Relaxed point defects in CdZnSn2O6 (R-3)

Each is one defect in a periodic cell, named by the atoms that it adds and removes. Nearby atoms may have rearranged, and its site needn't be the most stable one. Unless it was free, the lattice is the bulk crystal's, which may come from another functional.

O in place of one Sn atom (Cd8O49Sn15Zn8, charge -6), loosely relaxed in r2SCAN:
80
Lattice="-10.7795 0 0 -5.3898 -9.3353 0 -5.3898 -3.1118 9.7061" pbc="T T T"
Zn -13.527 -7.838 0.323
Zn -5.334 -3.135 0.56
Zn -10.807 -2.991 0.662
O -6.025 -7.33 0.826
O -14.117 -9.576 0.968
O -9.047 -9.56 1.043
Zn -7.83 -7.965 0.992
O -11.548 -7.682 1.114
O -11.578 -4.835 1.134
O -14.365 -6.204 1.179
O -9.036 -6.226 1.227
O -8.927 -3.079 1.204
O -3.504 -3.043 1.169
O -12.013 -1.635 1.174
O -6.436 -1.602 1.151
O -6.214 -4.703 1.294
Sn -10.801 -9.408 2.027
Sn -13.448 -4.614 2.08
Sn -8.027 -4.663 2.16
Sn -5.345 -6.392 2.447
Sn -10.736 -6.252 2.447
Sn -8.28 -1.483 2.462
O -7.248 -8.691 2.734
Sn -2.441 -1.286 2.772
O -12.391 -9.512 3.412
O -10.178 -7.921 3.446
O -4.257 -4.86 3.43
O -4.469 -1.333 3.381
O -12.465 -5.936 3.454
O -7.084 -5.925 3.525
O -9.652 -4.884 3.503
O -12.75 -3.23 3.453
O -7.461 -3.131 3.478
O -9.897 -1.436 3.566
O -15.405 -7.742 3.664
Cd -5.378 -3.152 4.241
Cd -13.406 -7.758 4.284
Cd -8.121 -7.819 4.478
Cd -10.735 -3.166 4.46
O -18.346 -10.17 4.776
Cd -16.209 -9.308 4.956
Cd -10.832 -9.385 5.213
Cd -13.459 -4.688 5.241
Cd -7.994 -4.673 5.308
O -11.863 -7.567 6.113
O -14.536 -2.979 6.125
O -11.675 -11.18 6.179
O -14.13 -9.275 6.16
O -14.406 -6.439 6.206
O -9.002 -6.431 6.247
O -11.428 -4.561 6.215
O -5.974 -4.583 6.193
O -16.762 -11.108 6.35
O -17.302 -7.647 6.251
O -9.055 -3.065 6.324
O -9.074 -9.1 6.485
Sn -18.724 -10.798 6.796
Sn -13.424 -10.893 7.231
Sn -16.173 -6.25 7.196
Sn -10.787 -6.215 7.187
Sn -13.479 -7.778 7.47
Sn -5.297 -3.108 7.575
Sn -8.1 -7.754 7.655
Sn -10.688 -3.116 7.661
O -12.561 -9.347 8.311
O -9.575 -10.941 8.376
O -18.009 -9.455 8.399
O -15.287 -7.691 8.446
O -12.476 -6.237 8.428
O -12.588 -2.954 8.361
O -15.042 -10.914 8.548
O -7.04 -6.246 8.504
O -15.347 -4.815 8.479
O -9.954 -4.815 8.511
O -7.13 -2.987 8.476
O -9.959 -7.582 8.575
Zn -16.139 -9.369 9.146
Zn -10.705 -9.384 9.082
Zn -13.421 -4.586 9.214
Zn -8.048 -4.671 9.439

O in place of one Sn atom (Cd8O49Sn15Zn8, charge +1, atomic moments summing to 2.6 μB), loosely relaxed in r2SCAN:
80
Lattice="-10.7795 0 0 -5.3898 -9.3353 0 -5.3898 -3.1118 9.7061" pbc="T T T"
Zn -13.513 -7.805 0.429
Zn -8.004 -7.837 0.426
Zn -5.398 -3.108 0.444
Zn -10.772 -3.038 0.479
O -11.626 -7.755 1.011
O -9.004 -6.217 1.002
O -11.642 -4.701 1.067
O -14.345 -9.501 1.185
O -8.959 -9.414 1.242
O -6.135 -7.642 1.183
O -14.447 -6.191 1.228
O -6.189 -4.813 1.193
O -8.864 -3.015 1.174
O -3.52 -2.947 1.204
O -6.462 -1.555 1.178
O -11.861 -1.481 1.21
Sn -10.858 -9.3 2.007
Sn -8.083 -4.722 2.03
Sn -13.384 -4.616 2.003
Sn -16.171 -9.322 2.128
Sn -5.333 -6.204 2.541
Sn -8.105 -1.579 2.519
Sn -2.723 -1.52 2.545
O -10.966 -6.48 3.047
O -7.146 -5.983 3.44
O -12.376 -9.48 3.45
O -7.008 -9.442 3.499
O -15.49 -7.873 3.494
O -12.221 -6.188 3.516
O -4.121 -4.863 3.499
O -7.425 -3.255 3.473
O -12.814 -3.232 3.468
O -9.858 -1.286 3.494
O -4.5 -1.16 3.495
O -10.41 -7.636 3.573
O -9.511 -4.605 3.551
Cd -5.354 -3.111 4.346
Cd -8.1 -7.733 4.406
Cd -10.827 -3.06 4.414
Cd -13.519 -7.873 4.459
Cd -10.834 -9.41 5.391
Cd -16.206 -9.33 5.361
Cd -8.033 -4.662 5.379
Cd -13.522 -4.62 5.404
O -17.125 -11.158 6.203
O -11.773 -11.199 6.226
O -14.162 -9.246 6.235
O -8.778 -9.211 6.191
O -11.903 -7.673 6.24
O -17.295 -7.609 6.204
O -14.392 -6.484 6.219
O -9.03 -6.483 6.197
O -11.48 -4.586 6.203
O -6.005 -4.574 6.207
O -9.223 -2.995 6.224
O -14.632 -2.897 6.193
Sn -18.879 -10.864 7.171
Sn -13.536 -10.917 7.189
Sn -16.171 -6.244 7.193
Sn -10.798 -6.237 7.163
Sn -13.504 -7.794 7.624
Sn -8.087 -7.778 7.598
Sn -10.815 -3.111 7.603
Sn -5.408 -3.116 7.606
O -15.147 -10.938 8.513
O -9.745 -10.918 8.522
O -12.675 -9.467 8.514
O -18.088 -9.447 8.502
O -15.34 -7.644 8.516
O -9.933 -7.632 8.517
O -12.427 -6.281 8.524
O -7.075 -6.217 8.475
O -15.395 -4.785 8.534
O -10.013 -4.788 8.511
O -12.684 -3.012 8.453
O -7.252 -2.963 8.553
Zn -10.791 -9.323 9.228
Zn -13.482 -4.698 9.218
Zn -8.118 -4.675 9.214
Zn -16.186 -9.332 9.588

O in place of one Sn atom (Cd8O49Sn15Zn8, charge -1, atomic moments summing to 0.9 μB), loosely relaxed in r2SCAN:
80
Lattice="-10.7795 0 0 -5.3898 -9.3353 0 -5.3898 -3.1118 9.7061" pbc="T T T"
Zn -10.757 -6.235 0.008
Zn -13.508 -7.82 0.443
Zn -8.021 -7.778 0.481
Zn -10.763 -3.066 0.473
Zn -5.412 -3.108 0.482
O -11.663 -7.752 1
O -9 -6.219 1.043
O -11.645 -4.696 1.045
O -14.345 -9.519 1.162
O -8.955 -9.412 1.223
O -6.11 -7.665 1.156
O -14.453 -6.197 1.201
O -6.201 -4.822 1.181
O -8.864 -3.002 1.167
O -3.511 -2.967 1.194
O -11.851 -1.491 1.189
O -6.435 -1.513 1.161
Sn -10.859 -9.216 2.018
Sn -13.349 -4.655 2.003
Sn -16.16 -9.333 2.113
Sn -8.141 -4.761 2.053
Sn -5.339 -6.203 2.501
Sn -8.067 -1.59 2.5
Sn -2.727 -1.521 2.51
O -7.323 -3.243 3.404
O -12.386 -9.48 3.45
O -7 -9.456 3.477
O -15.499 -7.874 3.474
O -12.284 -6.253 3.483
O -7.118 -6 3.451
O -4.112 -4.876 3.471
O -12.811 -3.224 3.455
O -9.834 -1.29 3.482
O -4.49 -1.154 3.47
O -10.331 -7.702 3.601
O -9.514 -4.66 3.566
O -10.928 -6.372 3.848
Cd -5.322 -3.107 4.303
Cd -13.536 -7.875 4.448
Cd -8.113 -7.736 4.373
Cd -10.792 -3.109 4.352
Cd -16.212 -9.35 5.341
Cd -8.045 -4.643 5.308
Cd -10.836 -9.386 5.358
Cd -13.492 -4.634 5.359
O -17.136 -11.172 6.163
O -11.776 -11.186 6.191
O -14.177 -9.236 6.228
O -8.776 -9.213 6.168
O -11.903 -7.657 6.244
O -17.281 -7.617 6.187
O -14.386 -6.472 6.205
O -9.014 -6.474 6.209
O -11.467 -4.584 6.201
O -6.016 -4.577 6.171
O -9.213 -2.974 6.21
O -14.623 -2.903 6.153
Sn -18.88 -10.865 7.155
Sn -13.526 -10.901 7.193
Sn -16.167 -6.236 7.171
Sn -10.787 -6.232 7.164
Sn -13.498 -7.79 7.627
Sn -8.075 -7.78 7.581
Sn -10.811 -3.1 7.581
Sn -5.413 -3.11 7.556
O -12.633 -9.461 8.446
O -7.074 -6.2 8.438
O -12.692 -3.029 8.406
O -15.151 -10.934 8.489
O -9.756 -10.921 8.48
O -18.095 -9.45 8.468
O -15.326 -7.603 8.509
O -9.921 -7.63 8.507
O -12.422 -6.267 8.517
O -15.387 -4.763 8.491
O -10.007 -4.777 8.5
O -7.24 -2.973 8.516
Zn -10.782 -9.321 9.199
Zn -13.486 -4.691 9.219
Zn -8.114 -4.666 9.187

O in place of one Sn atom (Cd8O49Sn15Zn8, charge -3, atomic moments summing to 0.9 μB), loosely relaxed in r2SCAN:
80
Lattice="-10.7795 0 0 -5.3898 -9.3353 0 -5.3898 -3.1118 9.7061" pbc="T T T"
Zn -8.125 -7.801 0.392
Zn -13.423 -7.738 0.375
Zn -10.733 -3.175 0.417
Zn -5.401 -3.098 0.445
O -14.319 -9.483 1.122
O -8.91 -9.522 1.132
O -11.657 -7.844 1.124
O -6.157 -7.681 1.128
O -8.874 -6.188 1.136
O -8.843 -2.986 1.148
O -3.501 -2.98 1.135
O -11.801 -1.542 1.149
O -6.425 -1.517 1.142
O -14.495 -6.192 1.159
O -6.198 -4.807 1.161
O -11.72 -4.665 1.163
Zn -10.707 -6.249 1.618
Sn -16.15 -9.345 2.05
Sn -13.471 -4.628 2.043
Sn -10.771 -9.319 2.101
Sn -8.062 -4.679 2.13
Sn -5.352 -6.237 2.461
Sn -8.068 -1.559 2.467
Sn -2.681 -1.548 2.479
O -6.963 -9.471 3.427
O -15.48 -7.897 3.427
O -4.239 -4.841 3.437
O -7.312 -3.174 3.404
O -4.462 -1.388 3.401
O -9.841 -1.298 3.436
O -12.39 -9.521 3.483
O -10.044 -8.053 3.49
O -7.04 -5.953 3.5
O -9.5 -4.712 3.534
O -12.83 -3.204 3.476
O -11.302 -6.162 3.612
O -12.719 -5.974 3.588
Cd -8.102 -7.706 4.297
Cd -10.767 -3.169 4.291
Cd -5.359 -3.142 4.333
Cd -13.513 -7.898 4.433
Cd -16.224 -9.35 5.281
Cd -10.76 -9.318 5.258
Cd -8.095 -4.665 5.289
Cd -13.497 -4.627 5.372
O -8.734 -9.224 6.128
O -9.2 -2.95 6.145
O -14.602 -2.908 6.15
O -17.109 -11.16 6.166
O -11.733 -11.121 6.167
O -14.213 -9.223 6.233
O -11.926 -7.652 6.228
O -17.273 -7.619 6.179
O -14.408 -6.476 6.154
O -9.017 -6.488 6.209
O -11.454 -4.56 6.2
O -6.05 -4.556 6.158
Sn -18.871 -10.861 7.136
Sn -13.499 -10.894 7.145
Sn -16.173 -6.21 7.145
Sn -10.795 -6.232 7.132
Sn -5.403 -3.086 7.526
Sn -13.523 -7.774 7.622
Sn -8.076 -7.797 7.567
Sn -10.772 -3.086 7.573
O -12.647 -9.444 8.434
O -7.076 -6.208 8.426
O -15.357 -4.712 8.429
O -12.658 -3.004 8.406
O -15.013 -11.054 8.506
O -9.779 -10.915 8.451
O -18.23 -9.475 8.49
O -9.944 -7.631 8.477
O -15.291 -7.441 8.521
O -12.426 -6.24 8.486
O -9.998 -4.795 8.467
O -7.208 -2.991 8.461
Zn -10.789 -9.326 9.171
Zn -13.488 -4.659 9.196
Zn -8.108 -4.654 9.183

O in place of one Sn atom (Cd8O49Sn15Zn8, charge -5, atomic moments summing to 0.9 μB), loosely relaxed in r2SCAN:
80
Lattice="-10.7795 0 0 -5.3898 -9.3353 0 -5.3898 -3.1118 9.7061" pbc="T T T"
Zn -13.528 -7.846 0.464
Zn -5.331 -3.131 0.557
Zn -10.795 -3.044 0.601
Zn -7.901 -7.934 0.938
O -6.077 -7.375 0.892
O -14.125 -9.593 0.997
O -9.044 -9.556 1.037
O -11.591 -4.855 1.139
O -11.988 -1.653 1.084
O -11.555 -7.69 1.151
O -14.415 -6.204 1.177
O -9.058 -6.232 1.21
O -8.917 -3.078 1.192
O -3.504 -3.029 1.202
O -6.424 -1.609 1.174
O -6.208 -4.737 1.254
Sn -10.802 -9.411 2.049
Sn -8.025 -4.667 2.137
Sn -13.461 -4.64 2.086
Sn -5.354 -6.397 2.484
Sn -10.741 -6.255 2.472
Sn -8.256 -1.499 2.482
Sn -2.478 -1.373 2.609
O -7.192 -8.717 2.669
O -12.373 -9.517 3.438
O -4.27 -4.858 3.437
O -12.764 -3.246 3.441
O -4.448 -1.327 3.387
O -10.136 -7.921 3.452
O -12.479 -5.951 3.461
O -7.105 -5.94 3.513
O -9.65 -4.876 3.488
O -7.439 -3.161 3.467
O -9.841 -1.444 3.615
O -15.393 -7.741 3.685
Cd -5.371 -3.135 4.243
Cd -13.393 -7.772 4.326
Cd -8.08 -7.808 4.442
Cd -10.766 -3.162 4.418
O -18.187 -10.054 4.48
Cd -16.135 -9.316 5.004
Cd -10.789 -9.382 5.233
Cd -13.469 -4.661 5.248
Cd -8.026 -4.651 5.299
O -11.845 -7.59 6.148
O -14.532 -2.934 6.145
O -11.685 -11.159 6.191
O -14.131 -9.245 6.19
O -17.277 -7.654 6.237
O -14.379 -6.427 6.219
O -8.999 -6.448 6.224
O -11.43 -4.562 6.208
O -5.991 -4.566 6.176
O -16.928 -11.121 6.307
O -9.098 -3.015 6.296
O -8.936 -9.169 6.4
Sn -18.777 -10.849 7.053
Sn -13.438 -10.869 7.227
Sn -16.165 -6.236 7.168
Sn -10.773 -6.213 7.187
Sn -13.47 -7.761 7.509
Sn -8.084 -7.76 7.621
Sn -10.711 -3.109 7.622
Sn -5.327 -3.101 7.569
O -9.627 -10.938 8.441
O -12.592 -9.351 8.364
O -12.575 -2.962 8.431
O -15.088 -10.902 8.514
O -18.023 -9.432 8.472
O -15.292 -7.652 8.468
O -9.936 -7.607 8.544
O -12.452 -6.227 8.451
O -7.04 -6.244 8.469
O -15.345 -4.793 8.45
O -9.942 -4.799 8.492
O -7.162 -2.974 8.465
Zn -10.75 -9.35 9.175
Zn -16.136 -9.343 9.179
Zn -13.445 -4.611 9.245
Zn -8.024 -4.645 9.343

Cd in place of one O atom (Cd9O47Sn16Zn8, charge +2), relaxed in r2SCAN:
80
Lattice="-10.7795 0 0 -5.3898 -9.3353 0 -5.3898 -3.1118 9.7061" pbc="T T T"
Zn -7.286 -8.847 0.449
Zn -13.478 -7.773 0.478
Cd -8.724 -6.614 0.473
Zn -5.418 -3.079 0.478
Zn -10.765 -2.981 0.485
O -11.59 -4.774 1.141
O -3.454 -2.939 1.136
O -8.93 -9.491 1.186
O -6.05 -7.669 1.228
O -11.518 -7.577 1.152
O -14.524 -6.171 1.181
O -6.2 -4.782 1.197
O -8.873 -2.904 1.206
O -6.406 -1.476 1.199
O -11.793 -1.328 1.197
O -14.281 -9.421 1.268
Sn -13.474 -4.625 2.049
Sn -10.758 -9.276 2.102
Sn -8.071 -4.59 2.153
Sn -16.033 -9.295 2.311
Sn -8.021 -1.508 2.547
Sn -10.825 -6.151 2.574
Sn -5.366 -6.155 2.565
Sn -2.678 -1.533 2.564
O -10.059 -7.809 3.422
O -12.745 -3.199 3.411
O -6.946 -9.469 3.527
O -12.318 -9.419 3.486
O -12.588 -5.931 3.456
O -7.141 -5.926 3.506
O -9.687 -4.771 3.489
O -4.249 -4.73 3.451
O -7.408 -3.181 3.5
O -4.448 -1.246 3.478
O -15.507 -7.783 3.593
O -9.758 -1.276 3.592
Cd -5.375 -3.065 4.347
Cd -13.459 -7.754 4.385
Cd -8.063 -7.748 4.378
Cd -10.785 -3.073 4.427
Cd -10.811 -9.336 5.317
Cd -13.498 -4.666 5.28
Cd -8.081 -4.628 5.338
Cd -16.176 -9.329 5.418
O -11.747 -11.166 6.192
O -17.156 -11.114 6.247
O -14.12 -9.213 6.192
O -8.797 -9.219 6.184
O -17.308 -7.646 6.248
O -11.887 -7.6 6.184
O -14.42 -6.463 6.222
O -9.042 -6.418 6.223
O -6.039 -4.608 6.175
O -11.506 -4.52 6.227
O -14.598 -2.963 6.165
O -9.252 -2.96 6.245
Sn -13.512 -10.888 7.129
Sn -18.946 -10.886 7.157
Sn -16.184 -6.243 7.174
Sn -10.83 -6.179 7.155
Sn -13.467 -7.753 7.537
Sn -8.165 -7.765 7.536
Sn -5.395 -3.154 7.504
Sn -10.851 -3.068 7.61
O -7.309 -3.143 8.341
O -9.824 -10.95 8.472
O -15.195 -10.805 8.464
O -12.665 -9.45 8.48
O -18.259 -9.438 8.522
O -15.3 -7.68 8.519
O -9.965 -7.579 8.505
O -12.459 -6.251 8.512
O -7.031 -6.326 8.529
O -15.413 -4.795 8.526
O -10.087 -4.749 8.524
O -12.689 -2.926 8.545
Zn -16.475 -9.186 9.113
Zn -8.246 -4.92 9.104
Zn -10.727 -9.3 9.235
Zn -13.498 -4.666 9.226

Cd in place of one O atom (Cd9O47Sn16Zn8, charge +4), loosely relaxed in r2SCAN:
80
Lattice="-10.7795 0 0 -5.3898 -9.3353 0 -5.3898 -3.1118 9.7061" pbc="T T T"
Zn -8.203 -7.841 0.43
Zn -5.385 -3.042 0.4
Zn -13.417 -7.833 0.459
Zn -10.679 -3.079 0.692
O -6.258 -7.972 0.963
O -14.412 -6.112 1.121
O -6.265 -4.711 1.097
O -8.936 -9.553 1.178
O -14.303 -9.477 1.243
O -11.558 -7.651 1.201
O -9.083 -6.22 1.236
O -11.496 -4.822 1.163
O -8.819 -2.987 1.243
O -6.448 -1.516 1.178
O -3.564 -3.047 1.276
O -11.843 -1.617 1.27
Sn -5.482 -6.392 1.828
Sn -13.316 -4.635 1.951
Sn -16.154 -9.427 2.129
Sn -10.777 -9.345 2.085
Sn -8.064 -4.669 2.123
Sn -10.749 -6.24 2.553
Sn -8.044 -1.573 2.566
Sn -2.707 -1.566 2.571
O -15.456 -7.684 3.256
O -6.984 -6.087 3.266
O -12.629 -5.928 3.436
O -12.316 -9.534 3.511
O -6.935 -9.491 3.521
O -10.124 -7.898 3.483
O -9.633 -4.832 3.508
O -12.925 -3.296 3.516
O -7.353 -3.27 3.534
O -9.814 -1.278 3.538
O -4.449 -1.273 3.505
Cd -13.421 -7.833 4.292
Cd -8.118 -7.798 4.325
Cd -10.792 -3.102 4.351
Cd -5.442 -2.891 4.515
Cd -5.373 -6.163 4.73
Cd -10.759 -9.239 5.299
Cd -16.185 -9.412 5.398
Cd -13.342 -4.608 5.412
Cd -8.177 -4.565 5.403
O -17.125 -11.192 6.192
O -8.73 -9.216 6.206
O -14.145 -9.14 6.178
O -11.9 -7.548 6.162
O -8.954 -6.474 6.155
O -14.495 -6.335 6.231
O -6.056 -4.614 6.24
O -11.338 -4.519 6.178
O -14.61 -2.979 6.23
O -9.217 -2.844 6.194
O -11.652 -11.044 6.297
O -17.149 -7.551 6.254
Sn -13.483 -10.824 7.148
Sn -10.74 -6.181 7.122
Sn -18.851 -10.881 7.161
Sn -8.05 -7.763 7.545
Sn -13.461 -7.708 7.546
Sn -16.172 -6.181 7.507
Sn -10.761 -3.077 7.608
Sn -5.393 -3.078 7.649
O -9.906 -7.59 8.439
O -12.421 -6.185 8.435
O -7.275 -2.996 8.42
O -15.091 -10.888 8.532
O -9.693 -10.89 8.517
O -18.02 -9.413 8.465
O -12.677 -9.387 8.456
Zn -10.769 -9.291 8.531
O -9.979 -4.77 8.505
O -12.613 -2.926 8.524
O -15.227 -7.612 8.598
O -7.108 -6.269 8.607
O -15.379 -4.689 8.652
Zn -16.15 -9.319 9.229
Zn -8.108 -4.626 9.231
Zn -13.407 -4.631 9.26

Cd in place of one O atom (Cd9O47Sn16Zn8, charge +3, atomic moments summing to 0.7 μB), loosely relaxed in r2SCAN:
80
Lattice="-10.7795 0 0 -5.3898 -9.3353 0 -5.3898 -3.1118 9.7061" pbc="T T T"
Zn -8.175 -7.829 0.427
Zn -5.397 -3.057 0.412
Zn -13.424 -7.845 0.453
Zn -10.701 -3.098 0.694
O -6.234 -7.903 1.006
O -14.411 -6.15 1.104
O -6.28 -4.744 1.08
O -14.303 -9.49 1.228
O -8.936 -9.54 1.172
O -11.562 -7.653 1.192
O -9.103 -6.22 1.224
O -11.543 -4.822 1.184
O -8.833 -2.995 1.236
O -11.843 -1.598 1.243
O -6.448 -1.515 1.174
O -3.561 -3.044 1.26
Sn -5.448 -6.352 1.958
Sn -13.373 -4.656 1.999
Sn -16.155 -9.416 2.122
Sn -10.776 -9.342 2.085
Sn -8.07 -4.678 2.118
Sn -10.76 -6.239 2.553
Sn -8.045 -1.577 2.561
Sn -2.709 -1.569 2.553
O -15.481 -7.754 3.328
O -7.04 -6.079 3.312
O -12.325 -9.523 3.499
O -6.946 -9.505 3.503
O -10.123 -7.896 3.482
O -12.618 -5.946 3.456
O -9.648 -4.824 3.499
O -12.896 -3.28 3.505
O -7.358 -3.268 3.519
O -9.817 -1.288 3.523
O -4.451 -1.273 3.494
Cd -13.435 -7.837 4.316
Cd -8.099 -7.79 4.32
Cd -10.789 -3.094 4.362
Cd -5.377 -2.977 4.444
Cd -5.24 -5.936 4.665
Cd -10.76 -9.269 5.299
Cd -16.194 -9.355 5.367
Cd -13.357 -4.615 5.383
Cd -8.156 -4.584 5.374
O -17.102 -11.168 6.192
O -11.663 -11.086 6.248
O -14.15 -9.154 6.189
O -8.718 -9.211 6.184
O -11.896 -7.569 6.177
O -17.155 -7.494 6.197
O -8.974 -6.466 6.157
O -11.363 -4.522 6.192
O -14.595 -2.974 6.23
O -9.208 -2.874 6.197
O -14.474 -6.351 6.278
O -6.087 -4.608 6.305
Sn -13.475 -10.839 7.137
Sn -10.748 -6.188 7.131
Sn -18.844 -10.874 7.15
Sn -8.045 -7.753 7.522
Sn -16.175 -6.191 7.492
Sn -13.463 -7.723 7.564
Sn -10.759 -3.077 7.604
Sn -5.392 -3.079 7.631
O -18.011 -9.403 8.437
O -9.897 -7.598 8.438
O -7.264 -2.97 8.448
O -15.09 -10.891 8.522
O -9.694 -10.89 8.5
O -12.675 -9.405 8.457
O -12.414 -6.198 8.46
O -9.979 -4.769 8.505
O -12.612 -2.922 8.519
Zn -10.769 -9.291 8.642
O -15.242 -7.624 8.607
O -7.106 -6.275 8.605
O -15.376 -4.692 8.642
Zn -16.156 -9.33 9.235
Zn -8.102 -4.625 9.224
Zn -13.425 -4.63 9.252

Cd in place of one Sn atom (Cd9O48Sn15Zn8, charge -2), loosely relaxed in r2SCAN:
80
Lattice="-10.7795 0 0 -5.3898 -9.3353 0 -5.3898 -3.1118 9.7061" pbc="T T T"
Zn -13.457 -7.786 0.519
Zn -8.093 -7.768 0.522
Zn -10.79 -3.128 0.52
Zn -5.39 -3.116 0.526
O -14.108 -9.554 1.078
O -6.235 -7.447 1.078
O -11.998 -1.681 1.077
O -8.944 -9.461 1.202
O -11.545 -7.671 1.191
O -14.497 -6.202 1.202
O -9.146 -6.167 1.19
O -11.647 -4.841 1.191
O -6.24 -4.757 1.238
O -8.898 -3.021 1.203
O -3.545 -3.032 1.241
O -6.385 -1.558 1.238
Cd -16.169 -9.339 1.884
Sn -10.771 -9.35 2.128
Sn -13.489 -4.672 2.129
Sn -8.077 -4.659 2.129
Sn -5.4 -6.255 2.539
Sn -10.778 -6.227 2.528
Sn -2.665 -1.553 2.539
Sn -8.102 -1.535 2.539
O -12.349 -9.476 3.503
O -10.114 -7.876 3.493
O -12.538 -5.974 3.494
O -7.179 -5.962 3.504
O -9.681 -4.826 3.493
O -4.292 -4.825 3.496
O -12.807 -3.24 3.503
O -7.418 -3.208 3.495
O -4.457 -1.308 3.496
O -7.054 -9.521 3.558
O -15.493 -7.803 3.56
O -9.787 -1.352 3.559
Cd -13.497 -7.782 4.37
Cd -8.07 -7.804 4.371
Cd -10.766 -3.092 4.371
Cd -5.388 -3.115 4.36
Cd -16.169 -9.336 5.15
Cd -10.786 -9.321 5.319
Cd -13.457 -4.671 5.319
Cd -8.094 -4.682 5.318
O -17.064 -11.133 6.228
O -11.698 -11.137 6.22
O -8.776 -9.259 6.249
O -14.167 -9.216 6.229
O -17.276 -7.664 6.229
O -11.892 -7.605 6.218
O -9.026 -6.499 6.219
O -14.407 -6.444 6.248
O -11.418 -4.572 6.22
O -6.066 -4.566 6.221
O -14.572 -2.973 6.22
O -9.154 -2.973 6.248
Sn -18.839 -10.91 7.18
Sn -13.469 -10.863 7.18
Sn -16.196 -6.237 7.179
Sn -10.778 -6.226 7.208
Sn -13.49 -7.754 7.585
Sn -8.098 -7.81 7.586
Sn -10.746 -3.11 7.585
Sn -5.388 -3.112 7.59
O -15.106 -10.917 8.53
O -9.711 -10.944 8.511
O -18.065 -9.464 8.528
O -12.687 -9.404 8.477
O -9.944 -7.665 8.52
O -15.329 -7.626 8.529
O -7.069 -6.288 8.479
O -12.441 -6.228 8.519
O -15.398 -4.788 8.508
O -9.947 -4.782 8.517
O -12.579 -2.982 8.478
O -7.224 -2.942 8.51
Zn -16.166 -9.336 9.224
Zn -10.809 -9.373 9.268
Zn -8.04 -4.676 9.265
Zn -13.489 -4.629 9.266

Zn in place of one O atom (Cd8O47Sn16Zn9, charge +4), loosely relaxed in r2SCAN:
80
Lattice="-10.7795 0 0 -5.3898 -9.3353 0 -5.3898 -3.1118 9.7061" pbc="T T T"
Zn -8.18 -7.824 0.447
Zn -5.381 -3.041 0.419
Zn -13.421 -7.82 0.463
Zn -10.667 -3.057 0.697
O -6.239 -7.881 1.051
O -8.936 -9.543 1.185
O -11.541 -7.628 1.194
O -14.421 -6.111 1.189
O -11.469 -4.81 1.163
O -6.25 -4.714 1.156
O -6.46 -1.505 1.175
O -14.327 -9.431 1.283
O -9.011 -6.221 1.318
O -8.814 -2.975 1.254
O -3.546 -3.044 1.27
O -11.845 -1.596 1.273
Sn -5.456 -6.339 2
Sn -13.29 -4.623 1.959
Sn -10.78 -9.336 2.088
Sn -16.176 -9.403 2.153
Sn -8.043 -4.637 2.178
Sn -10.723 -6.235 2.562
Sn -2.716 -1.56 2.58
Sn -8.059 -1.542 2.576
O -15.503 -7.639 3.427
O -12.594 -5.91 3.436
O -12.326 -9.502 3.505
O -6.957 -9.473 3.529
O -10.131 -7.901 3.497
O -6.876 -5.974 3.478
O -9.619 -4.829 3.541
O -12.926 -3.286 3.527
O -9.84 -1.279 3.543
O -4.472 -1.291 3.499
O -7.371 -3.22 3.551
Cd -13.419 -7.798 4.295
Cd -8.136 -7.78 4.335
Cd -10.799 -3.121 4.386
Cd -5.426 -2.954 4.5
Zn -16.265 -6.408 4.849
Cd -10.782 -9.275 5.317
Cd -16.183 -9.437 5.403
Cd -13.392 -4.65 5.411
Cd -8.136 -4.584 5.428
O -14.589 -6.402 6.116
O -17.133 -11.194 6.223
O -14.146 -9.185 6.179
O -8.742 -9.223 6.203
O -17.173 -7.564 6.233
O -11.925 -7.559 6.153
O -8.985 -6.478 6.171
O -6.01 -4.672 6.171
O -11.391 -4.528 6.208
O -14.608 -2.987 6.229
O -9.229 -2.889 6.227
O -11.679 -11.098 6.276
Sn -10.772 -6.197 7.133
Sn -18.873 -10.884 7.171
Sn -13.491 -10.856 7.165
Sn -8.09 -7.768 7.549
Sn -13.488 -7.743 7.527
Sn -16.184 -6.188 7.487
Sn -10.782 -3.092 7.633
Sn -5.394 -3.098 7.628
O -12.467 -6.211 8.42
O -7.259 -3.005 8.449
O -15.106 -10.895 8.55
O -9.716 -10.905 8.52
O -18.062 -9.41 8.487
O -12.7 -9.409 8.47
O -9.94 -7.607 8.459
O -10.005 -4.789 8.527
O -12.635 -2.925 8.549
O -15.25 -7.633 8.574
O -7.123 -6.27 8.582
O -15.376 -4.709 8.636
Zn -10.799 -9.312 8.684
Zn -16.188 -9.331 9.221
Zn -8.121 -4.631 9.237
Zn -13.41 -4.65 9.264
